Relaxed crystal structures

VCu2Au (P63/mmc), relaxed in r2SCAN:
{"group": "P6_3/mmc", "cell": {"a": 4.243, "c": 7.532}, "sites": [["V", "2c", "1/3", "2/3", 0.25], ["Cu", "4f", "1/3", "2/3", 0.5925], ["Au", "2a", 0, 0, 0]]}

VCu2Au (P4/mmm), relaxed in r2SCAN:
{"group": "P4/mmm", "cell": {"a": 3.879, "c": 3.76}, "sites": [["V", "1a", 0, 0, 0], ["Au", "1c", 0.5, 0.5, 0], ["Cu", "2e", 0, 0.5, 0.5]]}

VCu2Au (P4/nmm), relaxed in r2SCAN:
{"group": "P4/nmm", "origin": 2, "cell": {"a": 3.094, "c": 11.344}, "sites": [["V", "2c", 0.25, 0.25, 0.0589], ["Au", "2c", 0.25, 0.25, 0.7983], ["Cu", "2c", 0.25, 0.25, 0.3361], ["Cu", "2c", 0.25, 0.25, 0.5569]]}

VAu (I41/amd), relaxed in r2SCAN:
{"group": "I4_1/amd", "origin": 1, "cell": {"a": 3.989, "c": 8.079}, "sites": [["V", "4a", 0, 0, 0], ["Au", "4b", 0, 0, 0.5]]}

VCu2Au (Pbcm), relaxed in r2SCAN:
{"group": "Pbcm", "cell": {"a": 16.874, "b": 8.917, "c": 4.339}, "sites": [["V", "4d", -0.0001, 0.1255, 0.25], ["V", "4d", 0.0808, 0.381, 0.25], ["V", "4d", 0.0808, 0.8819, 0.25], ["Cu", "4d", 0.267, 0.9004, 0.25], ["Cu", "4d", 0.2699, 0.4015, 0.25], ["Cu", "4d", 0.3389, 0.6548, 0.25], ["Cu", "4d", 0.3419, 0.1625, 0.25], ["Cu", "4d", 0.4182, 0.4076, 0.25], ["Cu", "4d", 0.4948, 0.1647, 0.25], ["Au", "4d", 0.178, 0.6366, 0.25], ["Au", "4d", 0.1793, 0.1384, 0.25], ["Au", "4d", 0.4224, 0.9095, 0.25]]}
